Relaxed structures from a DFT study of an adlayer of atomic H on Al/Ir-terminated IrAl(110)

They can include metastable forms and reference structures, such as a clean host or a free molecule. Learned potentials proposed many of the starting structures, and made any amorphous part.

A slab (Al32H8Ir32), relaxed in rev-vdW-DF2 with the first 32 atoms held:
72
Lattice="10.4141 0 0 -3.4714 9.8185 0 0 0 22.5" pbc="T T F"
Ir 0.868 1.227 6
Al 3.471 1.227 6
Ir 6.075 1.227 6
Al 8.678 1.227 6
Al 0 3.682 6
Ir 2.603 3.682 6
Al 5.207 3.682 6
Ir 7.81 3.682 6
Ir -0.868 6.136 6
Al 1.736 6.136 6
Ir 4.339 6.136 6
Al 6.943 6.136 6
Al -1.736 8.591 6
Ir 0.868 8.591 6
Al 3.471 8.591 6
Ir 6.075 8.591 6
Al 0 0 8.126
Ir 2.603 0 8.126
Al 5.207 0 8.126
Ir 7.81 0 8.126
Ir -0.868 2.455 8.126
Al 1.736 2.455 8.126
Ir 4.339 2.455 8.126
Al 6.943 2.455 8.126
Al -1.736 4.909 8.126
Ir 0.868 4.909 8.126
Al 3.471 4.909 8.126
Ir 6.075 4.909 8.126
Ir -2.603 7.364 8.126
Al 0 7.364 8.126
Ir 2.603 7.364 8.126
Al 5.207 7.364 8.126
Ir 0.868 1.228 10.198
Ir 6.075 1.227 10.231
Ir 2.603 3.682 10.198
Ir 7.81 3.682 10.231
Ir -0.868 6.137 10.231
Ir 4.339 6.137 10.198
Ir 0.868 8.591 10.231
Ir 6.075 8.591 10.198
Al 3.481 1.221 10.278
Al 8.669 1.234 10.278
Al -0.01 3.689 10.278
Al 5.216 3.675 10.278
Al 1.726 6.143 10.278
Al 6.952 6.13 10.278
Al -1.726 8.585 10.278
Al 3.462 8.598 10.278
Ir 7.804 0.005 12.335
Ir 4.346 2.45 12.335
Ir 9.54 2.46 12.336
Ir 0.861 4.914 12.336
Ir 6.081 4.905 12.335
Ir -2.597 7.359 12.335
Ir 2.597 7.368 12.335
Ir -0.861 9.814 12.335
Al 0 0 12.43
Al 1.736 2.455 12.43
Al 3.471 4.909 12.43
Al 5.207 7.364 12.43
Al 5.207 0 12.555
Al 6.943 2.455 12.555
Al -1.736 4.909 12.555
Al 0 7.364 12.555
H 2.111 0.349 13.847
H -0.378 2.109 13.849
H 3.846 2.803 13.847
H 1.357 4.562 13.849
H 5.585 5.255 13.849
H 3.094 7.017 13.848
H 7.321 7.71 13.848
H 4.829 9.472 13.848

A slab (Al32H12Ir32), relaxed in rev-vdW-DF2 with the first 32 atoms held:
76
Lattice="10.4141 0 0 -3.4714 9.8185 0 0 0 22.5" pbc="T T F"
Ir 0.868 1.227 6
Al 3.471 1.227 6
Ir 6.075 1.227 6
Al 8.678 1.227 6
Al 0 3.682 6
Ir 2.603 3.682 6
Al 5.207 3.682 6
Ir 7.81 3.682 6
Ir -0.868 6.136 6
Al 1.736 6.136 6
Ir 4.339 6.136 6
Al 6.943 6.136 6
Al -1.736 8.591 6
Ir 0.868 8.591 6
Al 3.471 8.591 6
Ir 6.075 8.591 6
Al 0 0 8.126
Ir 2.603 0 8.126
Al 5.207 0 8.126
Ir 7.81 0 8.126
Ir -0.868 2.455 8.126
Al 1.736 2.455 8.126
Ir 4.339 2.455 8.126
Al 6.943 2.455 8.126
Al -1.736 4.909 8.126
Ir 0.868 4.909 8.126
Al 3.471 4.909 8.126
Ir 6.075 4.909 8.126
Ir -2.603 7.364 8.126
Al 0 7.364 8.126
Ir 2.603 7.364 8.126
Al 5.207 7.364 8.126
Ir 6.077 1.226 10.205
Ir 2.606 3.68 10.205
Ir -0.866 6.135 10.205
Ir 6.077 8.589 10.205
Ir 0.862 1.232 10.273
Al 3.465 1.225 10.26
Al 8.678 1.234 10.26
Al -0.006 3.68 10.26
Al 5.207 3.689 10.26
Ir 7.804 3.686 10.273
Al 1.735 6.143 10.26
Ir 4.333 6.141 10.273
Al 6.936 6.134 10.26
Al -1.736 8.598 10.26
Ir 0.862 8.595 10.273
Al 3.465 8.589 10.26
Ir 7.781 0.021 12.334
Ir 4.31 2.476 12.334
Ir 0.838 4.93 12.334
Ir 7.781 7.385 12.334
Ir 2.59 0.009 12.388
Al 5.231 0.072 12.427
Al 6.883 2.408 12.427
Al 1.76 2.527 12.427
Ir 9.533 2.464 12.388
Al 3.411 4.862 12.427
Ir 6.062 4.919 12.388
Al -1.712 4.981 12.426
Al -0.06 7.317 12.426
Ir 2.59 7.373 12.388
Al 5.231 7.436 12.426
Al 6.883 9.772 12.426
H 1.781 0.582 13.679
H -0.057 1.881 13.671
H 8.724 3.037 13.679
H 6.886 4.336 13.671
H 5.252 5.491 13.679
H 3.415 6.791 13.671
H 1.78 7.946 13.679
H -0.057 9.245 13.671
H 4.515 2.33 13.936
H 1.043 4.786 13.936
H -2.429 7.24 13.937
H 4.514 9.695 13.936

A slab (Al32H12Ir32), relaxed in rev-vdW-DF2 with the first 32 atoms held:
76
Lattice="10.4141 0 0 -3.4714 9.8185 0 0 0 22.5" pbc="T T F"
Ir 0.868 1.227 6
Al 3.471 1.227 6
Ir 6.075 1.227 6
Al 8.678 1.227 6
Al 0 3.682 6
Ir 2.603 3.682 6
Al 5.207 3.682 6
Ir 7.81 3.682 6
Ir -0.868 6.136 6
Al 1.736 6.136 6
Ir 4.339 6.136 6
Al 6.943 6.136 6
Al -1.736 8.591 6
Ir 0.868 8.591 6
Al 3.471 8.591 6
Ir 6.075 8.591 6
Al 0 0 8.126
Ir 2.603 0 8.126
Al 5.207 0 8.126
Ir 7.81 0 8.126
Ir -0.868 2.455 8.126
Al 1.736 2.455 8.126
Ir 4.339 2.455 8.126
Al 6.943 2.455 8.126
Al -1.736 4.909 8.126
Ir 0.868 4.909 8.126
Al 3.471 4.909 8.126
Ir 6.075 4.909 8.126
Ir -2.603 7.364 8.126
Al 0 7.364 8.126
Ir 2.603 7.364 8.126
Al 5.207 7.364 8.126
Ir 6.074 1.228 10.205
Ir 2.602 3.683 10.204
Ir -0.869 6.137 10.205
Ir 6.073 8.592 10.204
Ir 0.875 1.222 10.272
Al 3.472 1.22 10.26
Al 8.686 1.229 10.26
Al 0.001 3.675 10.26
Al 5.214 3.683 10.26
Ir 7.818 3.677 10.273
Al 1.743 6.138 10.26
Ir 4.346 6.131 10.272
Al 6.944 6.129 10.26
Al -1.729 8.593 10.26
Ir 0.875 8.586 10.273
Al 3.472 8.584 10.26
Ir 4.369 2.433 12.334
Ir 0.898 4.888 12.334
Ir -2.575 7.343 12.334
Ir 4.37 9.797 12.334
Al 5.268 0.047 12.428
Ir -0.853 2.444 12.388
Al 6.919 2.381 12.428
Al 1.796 2.501 12.425
Al 3.448 4.837 12.425
Ir 6.089 4.899 12.388
Al -1.675 4.956 12.428
Al -0.024 7.291 12.428
Ir 2.619 7.353 12.388
Al 5.267 7.41 12.425
Al 6.919 9.746 12.425
Ir -0.854 9.808 12.388
H 1.796 0.572 13.672
H -0.04 1.868 13.676
H 8.74 3.023 13.675
H 6.901 4.326 13.677
H 5.266 5.48 13.672
H 3.433 6.779 13.676
H 1.799 7.934 13.675
H -0.042 9.234 13.677
H 7.651 0.113 13.939
H 4.165 2.578 13.936
H 0.71 5.021 13.939
H 7.632 7.49 13.935

A slab (Al32H12Ir32), relaxed in rev-vdW-DF2 with the first 32 atoms held:
76
Lattice="10.4141 0 0 -3.4714 9.8185 0 0 0 22.5" pbc="T T F"
Ir 0.868 1.227 6
Al 3.471 1.227 6
Ir 6.075 1.227 6
Al 8.678 1.227 6
Al 0 3.682 6
Ir 2.603 3.682 6
Al 5.207 3.682 6
Ir 7.81 3.682 6
Ir -0.868 6.136 6
Al 1.736 6.136 6
Ir 4.339 6.136 6
Al 6.943 6.136 6
Al -1.736 8.591 6
Ir 0.868 8.591 6
Al 3.471 8.591 6
Ir 6.075 8.591 6
Al 0 0 8.126
Ir 2.603 0 8.126
Al 5.207 0 8.126
Ir 7.81 0 8.126
Ir -0.868 2.455 8.126
Al 1.736 2.455 8.126
Ir 4.339 2.455 8.126
Al 6.943 2.455 8.126
Al -1.736 4.909 8.126
Ir 0.868 4.909 8.126
Al 3.471 4.909 8.126
Ir 6.075 4.909 8.126
Ir -2.603 7.364 8.126
Al 0 7.364 8.126
Ir 2.603 7.364 8.126
Al 5.207 7.364 8.126
Ir 6.072 1.229 10.205
Ir 2.601 3.684 10.205
Ir -0.87 6.138 10.204
Ir 6.073 8.593 10.205
Ir 0.873 1.224 10.273
Al 3.471 1.221 10.26
Al 8.684 1.23 10.26
Al -0.001 3.675 10.26
Al 5.213 3.685 10.26
Ir 7.816 3.678 10.272
Al 1.742 6.139 10.26
Ir 4.344 6.133 10.273
Al 6.942 6.13 10.26
Al -1.73 8.594 10.26
Ir 0.873 8.588 10.272
Al 3.471 8.585 10.26
Ir 4.367 2.435 12.334
Ir 0.896 4.889 12.334
Ir -2.575 7.344 12.334
Ir 4.367 9.799 12.334
Al 5.266 0.048 12.427
Ir -0.856 2.446 12.388
Al 6.917 2.383 12.427
Al 1.795 2.502 12.427
Al 3.446 4.838 12.427
Ir 6.087 4.901 12.388
Al -1.677 4.957 12.426
Al -0.025 7.292 12.426
Ir 2.616 7.355 12.388
Al 5.266 7.412 12.427
Al 6.917 9.746 12.427
Ir -0.856 9.81 12.388
H 1.794 0.572 13.673
H -0.044 1.871 13.678
H 8.736 3.027 13.673
H 6.901 4.326 13.677
H 5.266 5.482 13.673
H 3.428 6.782 13.678
H 1.793 7.937 13.673
H -0.043 9.235 13.677
H 7.648 0.115 13.939
H 4.171 2.574 13.938
H 0.699 5.028 13.937
H 7.646 7.48 13.938

A slab (Al32H12Ir32), relaxed in rev-vdW-DF2 with the first 32 atoms held:
76
Lattice="10.4141 0 0 -3.4714 9.8185 0 0 0 22.5" pbc="T T F"
Ir 0.868 1.227 6
Al 3.471 1.227 6
Ir 6.075 1.227 6
Al 8.678 1.227 6
Al 0 3.682 6
Ir 2.603 3.682 6
Al 5.207 3.682 6
Ir 7.81 3.682 6
Ir -0.868 6.136 6
Al 1.736 6.136 6
Ir 4.339 6.136 6
Al 6.943 6.136 6
Al -1.736 8.591 6
Ir 0.868 8.591 6
Al 3.471 8.591 6
Ir 6.075 8.591 6
Al 0 0 8.126
Ir 2.603 0 8.126
Al 5.207 0 8.126
Ir 7.81 0 8.126
Ir -0.868 2.455 8.126
Al 1.736 2.455 8.126
Ir 4.339 2.455 8.126
Al 6.943 2.455 8.126
Al -1.736 4.909 8.126
Ir 0.868 4.909 8.126
Al 3.471 4.909 8.126
Ir 6.075 4.909 8.126
Ir -2.603 7.364 8.126
Al 0 7.364 8.126
Ir 2.603 7.364 8.126
Al 5.207 7.364 8.126
Ir 6.077 1.226 10.204
Ir 2.605 3.681 10.205
Ir -0.867 6.136 10.205
Ir 6.076 8.59 10.204
Ir 0.861 1.232 10.273
Al 3.464 1.226 10.26
Al 8.678 1.235 10.26
Al -0.007 3.68 10.26
Al 5.206 3.689 10.26
Ir 7.804 3.686 10.273
Al 1.735 6.144 10.26
Ir 4.333 6.141 10.273
Al 6.935 6.135 10.26
Al -1.736 8.599 10.26
Ir 0.861 8.596 10.273
Al 3.464 8.589 10.26
Ir 7.781 0.021 12.334
Ir 4.309 2.476 12.335
Ir 0.838 4.931 12.335
Ir 7.78 7.385 12.334
Ir 2.589 0.01 12.388
Al 5.23 0.073 12.426
Al 6.882 2.408 12.427
Al 1.759 2.528 12.427
Ir 9.532 2.465 12.388
Al 3.41 4.863 12.427
Ir 6.061 4.919 12.388
Al -1.712 4.982 12.427
Al -0.061 7.317 12.427
Ir 2.589 7.374 12.388
Al 5.231 7.437 12.426
Al 6.882 9.772 12.427
H 1.776 0.584 13.677
H -0.061 1.884 13.673
H 8.719 3.039 13.677
H 6.882 4.339 13.673
H 5.248 5.495 13.677
H 3.411 6.794 13.673
H 1.777 7.949 13.677
H -0.061 9.248 13.673
H 4.504 2.338 13.939
H 1.029 4.795 13.939
H -2.442 7.249 13.938
H 4.503 9.702 13.938

A slab (Al32H14Ir32), relaxed in rev-vdW-DF2 with the first 32 atoms held:
78
Lattice="10.4141 0 0 -3.4714 9.8185 0 0 0 22.5" pbc="T T F"
Ir 0.868 1.227 6
Al 3.471 1.227 6
Ir 6.075 1.227 6
Al 8.678 1.227 6
Al 0 3.682 6
Ir 2.603 3.682 6
Al 5.207 3.682 6
Ir 7.81 3.682 6
Ir -0.868 6.136 6
Al 1.736 6.136 6
Ir 4.339 6.136 6
Al 6.943 6.136 6
Al -1.736 8.591 6
Ir 0.868 8.591 6
Al 3.471 8.591 6
Ir 6.075 8.591 6
Al 0 0 8.126
Ir 2.603 0 8.126
Al 5.207 0 8.126
Ir 7.81 0 8.126
Ir -0.868 2.455 8.126
Al 1.736 2.455 8.126
Ir 4.339 2.455 8.126
Al 6.943 2.455 8.126
Al -1.736 4.909 8.126
Ir 0.868 4.909 8.126
Al 3.471 4.909 8.126
Ir 6.075 4.909 8.126
Ir -2.603 7.364 8.126
Al 0 7.364 8.126
Ir 2.603 7.364 8.126
Al 5.207 7.364 8.126
Al 3.466 1.223 10.245
Ir 6.052 1.243 10.231
Al 8.681 1.228 10.242
Al -0.002 3.675 10.245
Al 5.209 3.688 10.245
Ir -0.845 6.121 10.231
Al 1.741 6.141 10.245
Al 6.94 6.135 10.242
Al -1.736 8.594 10.242
Al 3.471 8.588 10.242
Ir 6.075 8.591 10.216
Ir 0.863 1.22 10.273
Ir 2.603 3.682 10.265
Ir 7.81 3.682 10.27
Ir 4.344 6.144 10.273
Ir 0.868 8.591 10.27
Ir 7.809 0.001 12.331
Ir -2.602 7.363 12.331
Ir 2.604 0.003 12.388
Al 5.248 0.01 12.371
Al 1.727 2.442 12.353
Al 6.947 2.412 12.371
Ir -0.866 2.456 12.388
Ir 4.338 2.456 12.391
Ir 0.869 4.908 12.391
Al 3.48 4.922 12.354
Ir 6.072 4.907 12.388
Al -1.74 4.952 12.371
Al -0.041 7.354 12.371
Ir 2.603 7.361 12.388
Al 5.261 7.439 12.436
Al 6.889 9.743 12.436
H 1.778 0.572 13.676
H -0.054 1.866 13.676
H 5.169 1.868 13.672
H 3.522 3.033 13.683
H 8.72 3.032 13.672
H 1.685 4.331 13.683
H 6.901 4.331 13.672
H 0.038 5.496 13.672
H 5.261 5.498 13.676
H 3.429 6.792 13.676
H 1.783 7.95 13.672
H -0.047 9.232 13.672
H 7.64 0.121 13.94
H -2.431 7.242 13.94

A slab (Al32H14Ir32), relaxed in rev-vdW-DF2 with the first 32 atoms held:
78
Lattice="10.4141 0 0 -3.4714 9.8185 0 0 0 22.5" pbc="T T F"
Ir 0.868 1.227 6
Al 3.471 1.227 6
Ir 6.075 1.227 6
Al 8.678 1.227 6
Al 0 3.682 6
Ir 2.603 3.682 6
Al 5.207 3.682 6
Ir 7.81 3.682 6
Ir -0.868 6.136 6
Al 1.736 6.136 6
Ir 4.339 6.136 6
Al 6.943 6.136 6
Al -1.736 8.591 6
Ir 0.868 8.591 6
Al 3.471 8.591 6
Ir 6.075 8.591 6
Al 0 0 8.126
Ir 2.603 0 8.126
Al 5.207 0 8.126
Ir 7.81 0 8.126
Ir -0.868 2.455 8.126
Al 1.736 2.455 8.126
Ir 4.339 2.455 8.126
Al 6.943 2.455 8.126
Al -1.736 4.909 8.126
Ir 0.868 4.909 8.126
Al 3.471 4.909 8.126
Ir 6.075 4.909 8.126
Ir -2.603 7.364 8.126
Al 0 7.364 8.126
Ir 2.603 7.364 8.126
Al 5.207 7.364 8.126
Al 3.469 1.226 10.243
Ir 6.097 1.211 10.231
Al 8.684 1.232 10.245
Al 0 3.679 10.243
Ir 2.604 3.682 10.216
Al 5.207 3.685 10.243
Al 1.738 6.138 10.243
Al 6.937 6.132 10.245
Ir -0.89 6.152 10.231
Al -1.733 8.598 10.245
Al 3.469 8.585 10.245
Ir 0.873 1.235 10.273
Ir 7.811 3.682 10.27
Ir 4.334 6.129 10.273
Ir 0.868 8.591 10.27
Ir 6.075 8.591 10.264
Ir 4.341 2.453 12.33
Ir 0.866 4.911 12.33
Al 0.009 0.013 12.354
Al 5.204 0.042 12.371
Al 6.902 2.444 12.371
Al 1.789 2.53 12.435
Ir 9.545 2.452 12.388
Al 3.418 4.833 12.435
Al -1.695 4.92 12.371
Ir 6.076 4.912 12.388
Al 0.004 7.322 12.371
Ir 2.606 7.366 12.388
Al 5.198 7.351 12.354
Ir 7.808 7.365 12.391
Ir -0.87 9.817 12.388
Ir 4.342 9.817 12.39
H 1.79 0.588 13.676
H 6.981 0.586 13.672
H -0.043 1.883 13.677
H 8.725 3.041 13.672
H 6.896 4.323 13.672
H 5.249 5.48 13.676
H -1.774 6.777 13.672
H 3.417 6.776 13.677
H 1.777 7.942 13.672
H 6.993 7.942 13.683
H -0.041 9.24 13.672
H 5.157 9.24 13.683
H 4.509 2.334 13.94
H 0.696 5.031 13.94

A slab (Al32H14Ir32), relaxed in rev-vdW-DF2 with the first 32 atoms held:
78
Lattice="10.4141 0 0 -3.4714 9.8185 0 0 0 22.5" pbc="T T F"
Ir 0.868 1.227 6
Al 3.471 1.227 6
Ir 6.075 1.227 6
Al 8.678 1.227 6
Al 0 3.682 6
Ir 2.603 3.682 6
Al 5.207 3.682 6
Ir 7.81 3.682 6
Ir -0.868 6.136 6
Al 1.736 6.136 6
Ir 4.339 6.136 6
Al 6.943 6.136 6
Al -1.736 8.591 6
Ir 0.868 8.591 6
Al 3.471 8.591 6
Ir 6.075 8.591 6
Al 0 0 8.126
Ir 2.603 0 8.126
Al 5.207 0 8.126
Ir 7.81 0 8.126
Ir -0.868 2.455 8.126
Al 1.736 2.455 8.126
Ir 4.339 2.455 8.126
Al 6.943 2.455 8.126
Al -1.736 4.909 8.126
Ir 0.868 4.909 8.126
Al 3.471 4.909 8.126
Ir 6.075 4.909 8.126
Ir -2.603 7.364 8.126
Al 0 7.364 8.126
Ir 2.603 7.364 8.126
Al 5.207 7.364 8.126
Al 3.475 1.229 10.246
Al 8.685 1.222 10.243
Al 0.007 3.683 10.242
Ir 2.622 3.675 10.245
Al 5.21 3.68 10.246
Al 1.737 6.135 10.239
Ir 4.352 6.121 10.245
Al 6.942 6.132 10.246
Ir -0.888 6.155 10.235
Al -1.736 8.591 10.245
Ir 0.843 8.604 10.235
Al 3.473 8.584 10.242
Ir 0.877 1.228 10.271
Ir 6.08 1.218 10.262
Ir 7.82 3.68 10.262
Ir 6.078 8.582 10.271
Al 6.958 2.444 12.349
Ir 0.89 4.893 12.328
Ir 2.627 7.348 12.328
Ir -0.86 2.444 12.387
Ir 4.36 2.443 12.39
Al 1.755 2.51 12.395
Al -1.671 4.92 12.363
Al 3.436 4.934 12.442
Ir 6.093 4.893 12.39
Al 0.058 7.323 12.38
Al 5.161 7.327 12.395
Ir -2.596 7.355 12.391
Al -3.461 9.811 12.354
Ir -0.857 9.814 12.391
Al 1.747 9.753 12.363
Ir 4.352 9.815 12.387
H 1.803 0.579 13.684
H 6.99 0.564 13.672
H -0.045 1.868 13.678
H 5.171 1.862 13.681
H 3.539 3.03 13.677
H 8.74 3.04 13.672
H 6.911 4.323 13.681
H 5.266 5.472 13.677
H -1.757 6.768 13.669
H 6.997 7.926 13.684
H -0.023 9.218 13.669
H 5.166 9.237 13.678
H 0.577 5.134 13.904
H 2.291 7.564 13.904

A slab (Al32H16Ir32), relaxed in rev-vdW-DF2 with the first 32 atoms held:
80
Lattice="10.4141 0 0 -3.4714 9.8185 0 0 0 22.5" pbc="T T F"
Ir 0.868 1.227 6
Al 3.471 1.227 6
Ir 6.075 1.227 6
Al 8.678 1.227 6
Al 0 3.682 6
Ir 2.603 3.682 6
Al 5.207 3.682 6
Ir 7.81 3.682 6
Ir -0.868 6.136 6
Al 1.736 6.136 6
Ir 4.339 6.136 6
Al 6.943 6.136 6
Al -1.736 8.591 6
Ir 0.868 8.591 6
Al 3.471 8.591 6
Ir 6.075 8.591 6
Al 0 0 8.126
Ir 2.603 0 8.126
Al 5.207 0 8.126
Ir 7.81 0 8.126
Ir -0.868 2.455 8.126
Al 1.736 2.455 8.126
Ir 4.339 2.455 8.126
Al 6.943 2.455 8.126
Al -1.736 4.909 8.126
Ir 0.868 4.909 8.126
Al 3.471 4.909 8.126
Ir 6.075 4.909 8.126
Ir -2.603 7.364 8.126
Al 0 7.364 8.126
Ir 2.603 7.364 8.126
Al 5.207 7.364 8.126
Al 3.471 1.227 10.23
Al 8.678 1.227 10.23
Al 0 3.682 10.23
Al 5.207 3.682 10.23
Al 1.735 6.137 10.23
Al 6.943 6.137 10.23
Al -1.736 8.591 10.23
Al 3.471 8.591 10.23
Ir 0.868 1.227 10.264
Ir 6.075 1.227 10.264
Ir 2.603 3.682 10.264
Ir 7.81 3.682 10.264
Ir -0.868 6.136 10.264
Ir 4.339 6.136 10.264
Ir 0.868 8.591 10.264
Ir 6.075 8.591 10.264
Al -0.001 0.001 12.34
Al 5.206 0.001 12.34
Al 1.735 2.455 12.341
Al 6.942 2.455 12.34
Al -1.736 4.91 12.341
Al 3.47 4.91 12.34
Al -0.001 7.364 12.341
Al 5.206 7.364 12.341
Ir 2.603 0.001 12.383
Ir 7.809 0.001 12.382
Ir -0.869 2.455 12.383
Ir 4.338 2.455 12.383
Ir 0.867 4.91 12.383
Ir 6.074 4.91 12.383
Ir -2.604 7.365 12.383
Ir 2.603 7.365 12.383
H 1.775 0.586 13.668
H 6.981 0.586 13.668
H -0.041 1.87 13.668
H 5.166 1.871 13.669
H 3.511 3.041 13.668
H 8.717 3.039 13.669
H 1.695 4.325 13.668
H 6.901 4.325 13.668
H 0.04 5.495 13.669
H 5.246 5.496 13.668
H -1.777 6.78 13.669
H 3.427 6.779 13.67
H 6.981 7.95 13.668
H 1.773 7.951 13.666
H -0.041 9.234 13.669
H 5.166 9.233 13.667

A slab (Al32H16Ir32), relaxed in rev-vdW-DF2 with the first 32 atoms held:
80
Lattice="10.4141 0 0 -3.4714 9.8185 0 0 0 22.5" pbc="T T F"
Ir 0.868 1.227 6
Al 3.471 1.227 6
Ir 6.075 1.227 6
Al 8.678 1.227 6
Al 0 3.682 6
Ir 2.603 3.682 6
Al 5.207 3.682 6
Ir 7.81 3.682 6
Ir -0.868 6.136 6
Al 1.736 6.136 6
Ir 4.339 6.136 6
Al 6.943 6.136 6
Al -1.736 8.591 6
Ir 0.868 8.591 6
Al 3.471 8.591 6
Ir 6.075 8.591 6
Al 0 0 8.126
Ir 2.603 0 8.126
Al 5.207 0 8.126
Ir 7.81 0 8.126
Ir -0.868 2.455 8.126
Al 1.736 2.455 8.126
Ir 4.339 2.455 8.126
Al 6.943 2.455 8.126
Al -1.736 4.909 8.126
Ir 0.868 4.909 8.126
Al 3.471 4.909 8.126
Ir 6.075 4.909 8.126
Ir -2.603 7.364 8.126
Al 0 7.364 8.126
Ir 2.603 7.364 8.126
Al 5.207 7.364 8.126
Al 3.473 1.218 10.234
Al 8.68 1.228 10.238
Al -0.001 3.69 10.239
Al 5.21 3.683 10.237
Ir -0.859 6.13 10.232
Al 6.95 6.138 10.233
Ir 0.87 8.593 10.248
Al 3.462 8.583 10.24
Ir 6.051 8.606 10.226
Ir 0.863 1.221 10.254
Ir 6.08 1.228 10.262
Ir 2.608 3.683 10.251
Ir 7.812 3.679 10.264
Ir 4.343 6.133 10.253
Al 1.709 6.159 10.261
Al -1.706 8.573 10.252
Al 1.734 2.445 12.341
Ir -2.578 7.359 12.315
Al 1.715 9.772 12.329
Ir 2.606 0.008 12.365
Ir -0.865 2.45 12.372
Ir 4.342 2.453 12.372
Al 6.948 2.454 12.351
Ir 0.881 4.897 12.376
Al 3.477 4.918 12.35
Ir 6.077 4.903 12.376
Al -1.719 4.974 12.354
Ir 2.609 7.354 12.366
Al 5.252 7.372 12.358
Ir 4.343 9.815 12.38
Al 6.952 9.766 12.359
Al -0.173 7.304 13.201
H 1.76 4.361 13.649
H 1.738 0.532 13.654
H 6.993 0.568 13.671
H -0.044 1.874 13.662
H 5.167 1.863 13.653
H 3.522 3.021 13.664
H 8.728 3.044 13.655
H 6.898 4.333 13.666
H 0.067 5.326 13.722
H 5.27 5.503 13.663
H 3.392 6.732 13.665
H 1.825 7.968 13.658
H 5.169 9.219 13.663
H -0.005 9.368 13.673
H 7.508 7.62 13.887
H -0.009 7.351 14.8

A slab (Al32H18Ir32), relaxed in rev-vdW-DF2 with the first 32 atoms held:
82
Lattice="10.4141 0 0 -3.4714 9.8185 0 0 0 22.5" pbc="T T F"
Ir 0.868 1.227 6
Al 3.471 1.227 6
Ir 6.075 1.227 6
Al 8.678 1.227 6
Al 0 3.682 6
Ir 2.603 3.682 6
Al 5.207 3.682 6
Ir 7.81 3.682 6
Ir -0.868 6.136 6
Al 1.736 6.136 6
Ir 4.339 6.136 6
Al 6.943 6.136 6
Al -1.736 8.591 6
Ir 0.868 8.591 6
Al 3.471 8.591 6
Ir 6.075 8.591 6
Al 0 0 8.126
Ir 2.603 0 8.126
Al 5.207 0 8.126
Ir 7.81 0 8.126
Ir -0.868 2.455 8.126
Al 1.736 2.455 8.126
Ir 4.339 2.455 8.126
Al 6.943 2.455 8.126
Al -1.736 4.909 8.126
Ir 0.868 4.909 8.126
Al 3.471 4.909 8.126
Ir 6.075 4.909 8.126
Ir -2.603 7.364 8.126
Al 0 7.364 8.126
Ir 2.603 7.364 8.126
Al 5.207 7.364 8.126
Ir 0.86 1.233 10.244
Al 3.48 1.221 10.242
Al 8.672 1.226 10.215
Al -0.003 3.684 10.211
Ir 2.595 3.687 10.244
Al 5.208 3.67 10.221
Al 1.735 6.143 10.215
Al 6.952 6.13 10.219
Al -1.724 8.595 10.221
Ir 6.071 1.195 10.323
Ir 7.805 3.676 10.257
Ir -0.864 6.144 10.257
Ir 4.344 6.138 10.258
Ir 0.897 8.606 10.323
Al 3.466 8.595 10.258
Ir 6.075 8.587 10.258
Al 0.024 0.001 12.332
Ir -0.864 2.472 12.345
Al 1.73 2.459 12.33
Al 6.932 2.456 12.342
Al -1.733 4.907 12.332
Ir 0.852 4.9 12.345
Al 3.479 4.887 12.332
Al 5.256 7.329 12.294
Al -0.005 7.373 12.342
Ir 2.559 0.01 12.363
Ir 7.902 0.034 12.446
Ir 4.315 2.494 12.363
Ir 6.09 4.902 12.373
Ir 2.602 7.266 12.445
Ir -2.592 7.352 12.373
Al 5.131 0.054 12.757
H 3.534 8.546 13.256
H -0.012 1.933 13.634
H 8.739 3.075 13.636
H 1.645 4.276 13.634
H 0.014 5.464 13.636
H 1.75 0.611 13.656
H 7.201 0.821 13.69
H 5.151 1.988 13.665
H 3.478 3.056 13.656
H 6.898 4.299 13.662
H 5.281 5.502 13.661
H 3.28 6.494 13.719
H -1.754 6.791 13.662
H 1.626 7.665 13.69
H 6.986 7.915 13.661
H -0.158 9.208 13.665
H 5.385 9.471 13.719
H 1.79 9.779 14.365

A slab (Al32H18Ir32), relaxed in rev-vdW-DF2 with the first 32 atoms held:
82
Lattice="10.4141 0 0 -3.4714 9.8185 0 0 0 22.5" pbc="T T F"
Ir 0.868 1.227 6
Al 3.471 1.227 6
Ir 6.075 1.227 6
Al 8.678 1.227 6
Al 0 3.682 6
Ir 2.603 3.682 6
Al 5.207 3.682 6
Ir 7.81 3.682 6
Ir -0.868 6.136 6
Al 1.736 6.136 6
Ir 4.339 6.136 6
Al 6.943 6.136 6
Al -1.736 8.591 6
Ir 0.868 8.591 6
Al 3.471 8.591 6
Ir 6.075 8.591 6
Al 0 0 8.126
Ir 2.603 0 8.126
Al 5.207 0 8.126
Ir 7.81 0 8.126
Ir -0.868 2.455 8.126
Al 1.736 2.455 8.126
Ir 4.339 2.455 8.126
Al 6.943 2.455 8.126
Al -1.736 4.909 8.126
Ir 0.868 4.909 8.126
Al 3.471 4.909 8.126
Ir 6.075 4.909 8.126
Ir -2.603 7.364 8.126
Al 0 7.364 8.126
Ir 2.603 7.364 8.126
Al 5.207 7.364 8.126
Al 3.47 1.226 10.224
Al 8.682 1.225 10.21
Al -0.001 3.68 10.224
Al 5.207 3.682 10.241
Al 1.736 6.137 10.241
Al 6.943 6.138 10.224
Al -1.739 8.594 10.21
Al 3.473 8.592 10.224
Ir 0.873 1.234 10.262
Ir 6.06 1.235 10.279
Ir 2.606 3.685 10.297
Ir 7.798 3.694 10.279
Ir -0.855 6.124 10.279
Ir 4.337 6.133 10.297
Ir 0.884 8.584 10.279
Ir 6.07 8.584 10.262
Al 0 0 12.325
Al 6.988 2.423 12.293
Al 3.471 4.91 12.292
Al -0.045 7.396 12.292
Al 5.207 0.001 12.352
Ir 7.829 0.004 12.366
Al 1.725 2.44 12.355
Ir 9.549 2.437 12.366
Al -1.736 4.909 12.352
Ir -2.605 7.382 12.366
Al 5.218 7.379 12.355
Ir -0.885 9.815 12.366
Ir 4.315 2.404 12.51
Ir 0.828 4.869 12.51
Ir 6.115 4.95 12.51
Ir 2.628 7.416 12.51
H 5.368 3.569 13.354
H 1.567 6.256 13.352
H 7.033 0.645 13.648
H 8.679 2.973 13.648
H -1.735 6.846 13.648
H -0.09 9.173 13.648
H 1.744 0.557 13.656
H -0.057 1.829 13.656
H 7 7.99 13.656
H 5.2 9.263 13.656
H 4.974 1.565 13.756
H 3.373 2.85 13.769
H 1.565 4.133 13.769
H 7.125 4.608 13.756
H -0.183 5.207 13.757
H 5.381 5.689 13.769
H 3.568 6.966 13.769
H 1.972 8.256 13.757
